Relaxed surfaces of La23Se32 (P1)

Miller indices refer to the conventional cell with roughly a = 15.1 Å, b = 12.9 Å, c = 7.9 Å, alpha = 90.0°, beta = 80.0°, gamma = 90.0°. A slab's termination, or an adsorbate's site, needn't be the most stable one. Unless it was free, the lattice is the bulk crystal's, which may come from another functional.

A (100) slab with H added as an adsorbate (HLa23Se32), relaxed in RPBE with the first 44 atoms held:
56
Lattice="7.9793 0 0 0.0068 13.0408 0 0 0 30.4716" pbc="T T F"
Se 4.011 1.414 6.683
Se 0.036 11.664 6.673
Se 2.721 6.338 7.171
Se 6.709 6.722 7.171
La 4.697 4.138 7.676
La 0.693 8.934 7.671
La 1.826 0.451 8.332
La 5.822 12.614 8.316
Se 7.19 2.42 8.393
Se 3.199 10.642 8.364
La 0.584 5.01 9.008
La 4.568 8.059 9.007
Se 3.035 3.264 10.073
Se 6.995 9.825 10.058
Se 5.673 5.59 10.329
Se 1.672 7.494 10.316
Se 4.101 0.015 10.826
Se 0.119 13.036 10.873
La 1.99 10.654 11.34
La 5.972 2.409 11.384
Se 0.371 4.229 12.166
Se 4.348 8.837 12.177
La 3.291 5.716 12.266
La 7.296 7.336 12.286
La 1.973 1.644 12.717
La 5.946 11.431 12.717
Se 4.337 3.277 13.83
Se 0.369 9.792 13.82
Se 6.996 0.957 14.084
Se 3.063 12.119 14.058
Se 1.434 6.53 14.602
Se 5.418 6.519 14.592
La 7.325 4.142 15.086
La 3.333 8.904 15.104
Se 1.681 2.309 15.947
Se 5.662 10.732 15.919
La 0.661 12.181 16
La 4.617 0.834 16.147
La 3.298 4.89 16.479
La 7.265 8.151 16.46
Se 5.731 3.302 17.494
Se 1.681 9.726 17.552
Se 0.34 5.598 17.788
Se 4.382 7.496 17.801
Se 2.847 12.932 18.389
Se 6.828 12.89 18.42
La 4.708 10.444 18.836
La 0.739 2.409 19.238
Se 3.119 4.552 19.665
La 5.92 5.505 19.67
La 1.867 7.313 19.719
Se 7.104 8.733 19.86
La 0.89 11.41 20.064
H 0.886 0.594 20.653
Se 3.029 9.662 21.15
Se 7.631 4.044 21.319

A (100) slab with H added as an adsorbate (HLa23Se32), relaxed in RPBE with the first 43 atoms held:
56
Lattice="7.9793 0 0 0.0068 13.0408 0 0 0 30.4716" pbc="T T F"
Se 7.43 3.718 6.741
Se 2.993 9.716 6.832
Se 7.084 8.702 8.111
La 0.793 11.222 8.067
Se 3.078 4.551 8.295
La 5.885 5.48 8.292
La 1.912 7.354 8.316
La 0.635 2.644 9.073
La 4.67 10.494 9.168
Se 2.709 12.963 9.65
Se 6.846 12.986 9.681
Se 0.34 5.598 10.183
Se 4.382 7.496 10.171
Se 1.681 9.726 10.42
Se 5.731 3.302 10.478
La 3.298 4.89 11.493
La 7.265 8.151 11.512
La 4.617 0.834 11.825
Se 1.681 2.309 12.024
La 0.661 12.181 11.971
Se 5.662 10.732 12.052
La 7.325 4.142 12.886
La 3.333 8.904 12.868
Se 1.434 6.53 13.37
Se 5.418 6.519 13.38
Se 6.996 0.957 13.887
Se 3.063 12.119 13.913
Se 4.337 3.277 14.141
Se 0.369 9.792 14.152
La 1.973 1.644 15.254
La 5.946 11.431 15.255
La 3.291 5.716 15.706
La 7.296 7.336 15.686
Se 0.371 4.229 15.805
Se 4.348 8.837 15.795
La 5.972 2.409 16.588
La 1.99 10.654 16.632
Se 4.101 0.015 17.146
Se 0.119 13.036 17.099
Se 5.673 5.59 17.642
Se 1.672 7.494 17.656
Se 3.035 3.264 17.898
Se 6.995 9.825 17.913
La 0.622 5.041 18.997
La 4.596 8.07 19.223
Se 7.176 2.457 19.535
Se 2.932 10.607 19.581
La 1.716 0.559 19.661
La 5.628 12.142 19.783
La 4.705 4.053 20.316
La 0.328 9.073 20.435
H 5.895 9.713 20.494
Se 2.747 6.238 20.852
Se 6.719 6.555 20.891
Se 4.002 1.295 21.261
Se 0.022 11.873 21.411

A (100) slab (La23Se32), relaxed in RPBE with the first 44 atoms held:
55
Lattice="7.9793 0 0 0.0068 13.0408 0 0 0 30.4716" pbc="T T F"
Se 4.011 1.414 6.683
Se 0.036 11.664 6.673
Se 2.721 6.338 7.171
Se 6.709 6.722 7.171
La 4.697 4.138 7.676
La 0.693 8.934 7.671
La 1.826 0.451 8.332
La 5.822 12.614 8.316
Se 7.19 2.42 8.393
Se 3.199 10.642 8.364
La 0.584 5.01 9.008
La 4.568 8.059 9.007
Se 3.035 3.264 10.073
Se 6.995 9.825 10.058
Se 5.673 5.59 10.329
Se 1.672 7.494 10.316
Se 4.101 0.015 10.826
Se 0.119 13.036 10.873
La 1.99 10.654 11.34
La 5.972 2.409 11.384
Se 0.371 4.229 12.166
Se 4.348 8.837 12.177
La 3.291 5.716 12.266
La 7.296 7.336 12.286
La 1.973 1.644 12.717
La 5.946 11.431 12.717
Se 4.337 3.277 13.83
Se 0.369 9.792 13.82
Se 6.996 0.957 14.084
Se 3.063 12.119 14.058
Se 1.434 6.53 14.602
Se 5.418 6.519 14.592
La 7.325 4.142 15.086
La 3.333 8.904 15.104
Se 1.681 2.309 15.947
Se 5.662 10.732 15.919
La 0.661 12.181 16
La 4.617 0.834 16.147
La 3.298 4.89 16.479
La 7.265 8.151 16.46
Se 5.731 3.302 17.494
Se 1.681 9.726 17.552
Se 0.34 5.598 17.788
Se 4.382 7.496 17.801
Se 6.856 12.905 18.547
Se 2.758 12.987 18.525
La 4.698 10.487 18.839
La 0.654 2.613 18.931
Se 3.096 4.529 19.672
La 5.897 5.487 19.682
La 1.922 7.311 19.669
Se 7.099 8.665 19.88
La 0.846 11.168 19.982
Se 7.475 3.766 21.242
Se 3.05 9.627 21.17

A (100) slab with N added as an adsorbate (La23NSe32), relaxed in RPBE with the first 43 atoms held:
56
Lattice="7.9793 0 0 0.0068 13.0408 0 0 0 30.4716" pbc="T T F"
Se 7.43 3.718 6.741
Se 2.993 9.716 6.832
Se 7.084 8.702 8.111
La 0.793 11.222 8.067
Se 3.078 4.551 8.295
La 5.885 5.48 8.292
La 1.912 7.354 8.316
La 0.635 2.644 9.073
La 4.67 10.494 9.168
Se 2.709 12.963 9.65
Se 6.846 12.986 9.681
Se 0.34 5.598 10.183
Se 4.382 7.496 10.171
Se 1.681 9.726 10.42
Se 5.731 3.302 10.478
La 3.298 4.89 11.493
La 7.265 8.151 11.512
La 4.617 0.834 11.825
Se 1.681 2.309 12.024
La 0.661 12.181 11.971
Se 5.662 10.732 12.052
La 7.325 4.142 12.886
La 3.333 8.904 12.868
Se 1.434 6.53 13.37
Se 5.418 6.519 13.38
Se 6.996 0.957 13.887
Se 3.063 12.119 13.913
Se 4.337 3.277 14.141
Se 0.369 9.792 14.152
La 1.973 1.644 15.254
La 5.946 11.431 15.255
La 3.291 5.716 15.706
La 7.296 7.336 15.686
Se 0.371 4.229 15.805
Se 4.348 8.837 15.795
La 5.972 2.409 16.588
La 1.99 10.654 16.632
Se 4.101 0.015 17.146
Se 0.119 13.036 17.099
Se 5.673 5.59 17.642
Se 1.672 7.494 17.656
Se 3.035 3.264 17.898
Se 6.995 9.825 17.913
La 0.62 5.119 19.15
Se 7.137 2.508 19.425
Se 2.595 10.653 19.54
La 4.555 8.158 19.6
La 1.55 0.544 19.845
La 5.416 11.901 20.137
La 4.689 4.015 20.416
N 5.734 9.729 20.673
La 7.886 9.272 20.857
Se 2.704 6.089 21.002
Se 6.682 6.36 21.034
Se 3.836 1.352 21.38
Se 7.894 12.149 21.709

A (100) slab with N added as an adsorbate (La23NSe32), relaxed in RPBE with the first 44 atoms held:
56
Lattice="7.9793 0 0 0.0068 13.0408 0 0 0 30.4716" pbc="T T F"
Se 4.011 1.414 6.683
Se 0.036 11.664 6.673
Se 2.721 6.338 7.171
Se 6.709 6.722 7.171
La 4.697 4.138 7.676
La 0.693 8.934 7.671
La 1.826 0.451 8.332
La 5.822 12.614 8.316
Se 7.19 2.42 8.393
Se 3.199 10.642 8.364
La 0.584 5.01 9.008
La 4.568 8.059 9.007
Se 3.035 3.264 10.073
Se 6.995 9.825 10.058
Se 5.673 5.59 10.329
Se 1.672 7.494 10.316
Se 4.101 0.015 10.826
Se 0.119 13.036 10.873
La 1.99 10.654 11.34
La 5.972 2.409 11.384
Se 0.371 4.229 12.166
Se 4.348 8.837 12.177
La 3.291 5.716 12.266
La 7.296 7.336 12.286
La 1.973 1.644 12.717
La 5.946 11.431 12.717
Se 4.337 3.277 13.83
Se 0.369 9.792 13.82
Se 6.996 0.957 14.084
Se 3.063 12.119 14.058
Se 1.434 6.53 14.602
Se 5.418 6.519 14.592
La 7.325 4.142 15.086
La 3.333 8.904 15.104
Se 1.681 2.309 15.947
Se 5.662 10.732 15.919
La 0.661 12.181 16
La 4.617 0.834 16.147
La 3.298 4.89 16.479
La 7.265 8.151 16.46
Se 5.731 3.302 17.494
Se 1.681 9.726 17.552
Se 0.34 5.598 17.788
Se 4.382 7.496 17.801
Se 2.838 12.905 18.249
Se 6.813 12.908 18.287
La 4.582 10.396 18.907
Se 3.23 4.556 19.61
La 5.958 5.664 19.678
Se 7.013 8.693 19.686
La 0.868 2.293 19.821
La 1.68 7.117 20.07
La 0.839 11.665 20.376
N 0.91 0.614 21.001
Se 3.027 9.559 21.19
Se 0.03 5.031 21.507

A (100) slab (La23Se32), relaxed in RPBE with the first 43 atoms held:
55
Lattice="7.9793 0 0 0.0068 13.0408 0 0 0 30.4716" pbc="T T F"
Se 7.43 3.718 6.741
Se 2.993 9.716 6.832
Se 7.084 8.702 8.111
La 0.793 11.222 8.067
Se 3.078 4.551 8.295
La 5.885 5.48 8.292
La 1.912 7.354 8.316
La 0.635 2.644 9.073
La 4.67 10.494 9.168
Se 2.709 12.963 9.65
Se 6.846 12.986 9.681
Se 0.34 5.598 10.183
Se 4.382 7.496 10.171
Se 1.681 9.726 10.42
Se 5.731 3.302 10.478
La 3.298 4.89 11.493
La 7.265 8.151 11.512
La 4.617 0.834 11.825
Se 1.681 2.309 12.024
La 0.661 12.181 11.971
Se 5.662 10.732 12.052
La 7.325 4.142 12.886
La 3.333 8.904 12.868
Se 1.434 6.53 13.37
Se 5.418 6.519 13.38
Se 6.996 0.957 13.887
Se 3.063 12.119 13.913
Se 4.337 3.277 14.141
Se 0.369 9.792 14.152
La 1.973 1.644 15.254
La 5.946 11.431 15.255
La 3.291 5.716 15.706
La 7.296 7.336 15.686
Se 0.371 4.229 15.805
Se 4.348 8.837 15.795
La 5.972 2.409 16.588
La 1.99 10.654 16.632
Se 4.101 0.015 17.146
Se 0.119 13.036 17.099
Se 5.673 5.59 17.642
Se 1.672 7.494 17.656
Se 3.035 3.264 17.898
Se 6.995 9.825 17.913
La 0.582 5.005 18.964
La 4.566 8.063 18.965
Se 7.178 2.415 19.584
Se 3.189 10.645 19.612
La 1.804 0.439 19.654
La 5.8 12.621 19.672
La 4.689 4.14 20.297
La 0.685 8.93 20.304
Se 2.715 6.341 20.8
Se 6.701 6.716 20.802
Se 3.991 1.414 21.292
Se 0.019 11.662 21.304
